Relaxed structures: R-3m SrZrN2(10-14) on F-43m InP(110)

3 cells of SrZrN2(10-14) on 3 of InP(110), with [20-2-1] along [1-1-2]; the film is strained by +1.9% and +0.9% in the plane and −0.4% along its normal. The learned potential PET-MAD placed the film on the substrate, for up to three pairs of terminations. DFT then relaxed up to 6 Å on each side of the interface, with the rest of the substrate held and the rest of the film rigid, and the same atoms of each slab alone.

The interface (33 In, 60 N, 33 P, 30 Sr and 30 Zr atoms), relaxed in r2SCAN+rVV10:
186
Lattice="4.162 5.886 0 -8.3241 5.886 0 0 0 60.48" pbc="T T F"
P -2.083 4.235 7.289
P 2.079 4.235 7.289
P -2.083 10.121 7.289
In -4.165 5.468 7.95
In -0.003 5.468 7.95
In -4.165 11.354 7.95
In -2.078 2.93 9.509
In -6.24 8.816 9.509
In -2.078 8.816 9.509
P 0.002 1.466 9.609
P -4.16 7.352 9.609
P 0.002 7.352 9.609
P -2.08 4.383 11.643
P 2.082 4.383 11.643
P -2.08 10.269 11.643
In -4.16 5.865 11.703
In 0.002 5.865 11.703
In -4.16 11.752 11.703
P 0 1.472 13.749
In -2.081 2.943 13.749
In 2.081 2.943 13.749
P -4.162 7.357 13.749
P 0 7.357 13.749
In -2.081 8.829 13.749
In 0 0 15.83
P -6.243 4.414 15.83
P -2.081 4.415 15.83
P 2.081 4.415 15.83
In -4.162 5.886 15.83
In 0 5.886 15.83
P 0 1.472 17.911
In -2.081 2.943 17.911
In 2.081 2.943 17.911
P -4.162 7.357 17.911
P 0 7.357 17.911
In -2.081 8.829 17.911
In 0 0 19.992
P -6.243 4.414 19.992
P -2.081 4.415 19.992
P 2.081 4.415 19.992
In -4.162 5.886 19.992
In 0 5.886 19.992
P 0 1.472 22.073
In -2.081 2.943 22.073
In 2.081 2.943 22.073
P -4.162 7.357 22.073
P 0 7.357 22.073
In -2.081 8.829 22.073
P -6.259 4.428 24.115
In -4.157 5.863 24.112
In 0.019 5.869 24.121
In -0.005 0.028 24.228
P -2.059 4.396 24.154
P 2.088 4.389 24.179
P -0.009 7.457 26.128
In -1.971 2.846 26.191
P -4.204 7.378 26.188
In -2.147 8.887 26.219
In 2.006 2.956 26.312
P 0.035 1.322 26.461
In -4.163 5.403 27.722
In 0.088 5.671 27.861
P -1.974 4.302 28.272
P 2.027 4.257 28.512
P -2.016 10.008 28.468
In -4.084 11.541 28.691
Sr 0.082 2.918 30.717
N -8.063 6.085 30.837
Sr -5.384 6.818 30.958
Sr -2.65 4.819 31.112
N -2.526 1.98 31.252
N -5.246 3.966 31.361
N -0.084 5.459 31.44
Zr 2.075 5.782 31.367
Zr -3.268 9.545 31.433
N -2.859 7.44 31.454
Zr -0.553 7.759 31.475
N -5.541 9.322 31.495
N 2.143 5.663 33.457
Sr -7.743 6.427 33.518
N -0.628 7.601 33.541
N -3.389 9.597 33.503
Sr -2.172 2.464 33.646
Zr -0.173 5.303 33.648
Zr -5.728 9.254 33.581
Sr -4.983 4.437 33.704
Zr -2.955 7.264 33.685
N 0.352 3.137 33.787
N -2.411 5.104 33.793
N -5.184 7.039 33.773
N -0.194 5.282 35.912
N -2.969 7.245 35.912
N -5.743 9.207 35.912
Zr 0.301 3.044 36.067
Zr -2.474 5.006 36.067
Sr 2.379 5.989 36.067
Zr -5.249 6.968 36.067
Sr -0.396 7.951 36.067
Sr -3.17 9.913 36.067
N -1.985 2.768 36.221
N -4.76 4.73 36.221
N -7.535 6.692 36.221
N 0.249 2.967 38.339
N -2.525 4.929 38.339
N -5.3 6.891 38.339
Zr -2.03 2.691 38.495
Zr -4.805 4.653 38.495
Sr 0.048 5.636 38.494
Zr -7.58 6.615 38.495
Sr -2.727 7.598 38.494
Sr -5.502 9.559 38.494
N 2.62 6.338 38.649
N -0.155 8.3 38.649
N -2.929 10.262 38.649
N -2.082 2.613 40.767
N -4.856 4.575 40.767
N -7.631 6.537 40.767
Sr 0.491 3.32 40.922
Sr -2.284 5.282 40.922
Zr 2.575 6.261 40.922
Sr -5.058 7.244 40.922
Zr -0.2 8.223 40.922
Zr -2.974 10.185 40.922
N 0.289 5.984 41.077
N -2.486 7.947 41.077
N -5.261 9.909 41.077
N 2.524 6.183 43.195
N -0.251 8.145 43.195
N -3.025 10.107 43.195
Sr -1.84 2.966 43.35
Sr -4.615 4.928 43.35
Sr -7.389 6.89 43.35
Zr 0.244 5.907 43.35
Zr -2.531 7.869 43.35
Zr -5.306 9.831 43.35
N 0.732 3.669 43.505
N -2.042 5.631 43.505
N -4.817 7.593 43.505
N 0.193 5.829 45.623
N -2.582 7.791 45.623
N -5.357 9.753 45.623
Zr 0.687 3.591 45.778
Zr -2.087 5.553 45.778
Sr 2.765 6.536 45.777
Zr -4.862 7.515 45.778
Sr -0.009 8.498 45.777
Sr -2.784 10.46 45.777
N -1.599 3.315 45.932
N -4.373 5.277 45.932
N -7.148 7.239 45.932
N 0.636 3.513 48.05
N -2.139 5.476 48.05
N -4.913 7.438 48.05
Zr -1.644 3.237 48.206
Zr -4.419 5.199 48.206
Sr 0.434 6.182 48.205
Zr -7.193 7.161 48.206
Sr -2.34 8.144 48.205
Sr -5.115 10.106 48.205
N -1.155 0.999 48.36
N -3.93 2.961 48.36
N -6.705 4.923 48.36
N -1.703 3.159 50.495
N -4.478 5.122 50.495
N -7.253 7.083 50.495
Zr -1.17 0.976 50.648
Zr -3.944 2.938 50.648
Sr 0.851 3.825 50.605
Zr -6.719 4.9 50.648
Sr -1.924 5.787 50.605
Sr -4.698 7.749 50.605
N 0.663 6.505 50.759
N -2.111 8.467 50.759
N -4.886 10.429 50.759
Zr 0.588 6.395 52.831
N 2.894 6.725 52.826
Zr -2.186 8.357 52.831
N 0.119 8.687 52.826
Zr -4.961 10.319 52.831
N -2.655 10.649 52.826
N 1.138 4.239 53.037
N -1.637 6.201 53.037
N -4.411 8.163 53.037
Sr -1.495 3.454 53.236
Sr -4.269 5.416 53.236
Sr -7.044 7.378 53.236

The strained slab of R-3m SrZrN2(10-14) alone (60 N, 30 Sr and 30 Zr atoms), relaxed in r2SCAN+rVV10:
120
Lattice="4.162 5.886 0 -8.3241 5.886 0 0 0 35.84" pbc="T T F"
Sr 0.183 2.819 6.815
Sr -2.592 4.781 6.815
Sr -5.367 6.743 6.815
N -2.48 1.998 7.014
N -5.254 3.96 7.014
N -8.029 5.921 7.014
N -0.066 5.402 7.227
Zr 2.233 5.755 7.221
N -2.841 7.363 7.228
Zr -0.541 7.717 7.221
N -5.616 9.326 7.228
Zr -3.316 9.679 7.221
N 2.157 5.639 9.289
N -0.618 7.601 9.289
N -3.393 9.563 9.289
Sr -2.176 2.448 9.436
Sr -4.951 4.41 9.436
Zr -0.152 5.285 9.405
Sr -7.726 6.372 9.436
Zr -2.927 7.247 9.404
Zr -5.702 9.209 9.405
N 0.374 3.107 9.556
N -2.4 5.069 9.556
N -5.175 7.031 9.556
N -0.176 5.259 11.695
N -2.951 7.221 11.695
N -5.726 9.183 11.695
Zr 0.318 3.021 11.851
Zr -2.456 4.983 11.851
Sr 2.396 5.965 11.85
Zr -5.231 6.945 11.851
Sr -0.378 7.928 11.85
Sr -3.153 9.889 11.85
N -1.968 2.744 12.005
N -4.742 4.706 12.005
N -7.517 6.668 12.005
N 0.267 2.943 14.123
N -2.508 4.905 14.123
N -5.282 6.867 14.123
Zr -2.013 2.667 14.278
Zr -4.788 4.629 14.278
Sr 0.065 5.612 14.278
Zr -7.562 6.591 14.278
Sr -2.709 7.574 14.278
Sr -5.484 9.536 14.278
N 2.638 6.314 14.433
N -0.137 8.277 14.433
N -2.912 10.239 14.433
N -2.064 2.589 16.551
N -4.839 4.551 16.551
N -7.614 6.513 16.551
Sr 0.509 3.296 16.706
Sr -2.266 5.258 16.706
Zr 2.593 6.237 16.706
Sr -5.041 7.22 16.706
Zr -0.182 8.199 16.706
Zr -2.957 10.161 16.706
N 0.306 5.961 16.86
N -2.468 7.923 16.86
N -5.243 9.885 16.86
N 2.541 6.159 18.978
N -0.233 8.121 18.978
N -3.008 10.083 18.978
Sr -1.822 2.942 19.133
Sr -4.597 4.904 19.133
Zr 0.261 5.883 19.134
Sr -7.372 6.866 19.133
Zr -2.513 7.845 19.134
Zr -5.288 9.807 19.134
N 0.75 3.645 19.288
N -2.025 5.607 19.288
N -4.799 7.569 19.288
N 0.21 5.806 21.406
N -2.564 7.768 21.406
N -5.339 9.729 21.406
Zr 0.705 3.567 21.561
Zr -2.07 5.529 21.561
Sr 2.783 6.512 21.561
Zr -4.845 7.491 21.561
Sr 0.008 8.474 21.561
Sr -2.766 10.436 21.561
N -1.581 3.291 21.716
N -4.356 5.253 21.716
N -7.131 7.215 21.716
N 0.654 3.49 23.834
N -2.121 5.452 23.834
N -4.896 7.414 23.834
Zr -1.626 3.214 23.989
Zr -4.401 5.176 23.989
Sr 0.452 6.158 23.989
Zr -7.176 7.138 23.989
Sr -2.323 8.12 23.989
Sr -5.098 10.082 23.989
N -1.138 0.975 24.144
N -3.912 2.937 24.144
N -6.687 4.899 24.144
N -1.686 3.136 26.279
N -4.46 5.098 26.279
N -7.235 7.06 26.279
Zr -1.152 0.952 26.431
Zr -3.927 2.914 26.431
Sr 0.869 3.801 26.388
Zr -6.701 4.876 26.431
Sr -1.906 5.763 26.388
Sr -4.681 7.726 26.388
N 0.681 6.481 26.542
N -2.094 8.443 26.542
N -4.868 10.405 26.542
Zr 0.606 6.371 28.615
N 2.911 6.701 28.609
Zr -2.169 8.333 28.615
N 0.137 8.663 28.609
Zr -4.943 10.295 28.615
N -2.638 10.625 28.609
N 1.156 4.215 28.82
N -1.619 6.177 28.82
N -4.394 8.139 28.82
Sr -1.477 3.43 29.019
Sr -4.252 5.392 29.019
Sr -7.026 7.354 29.019
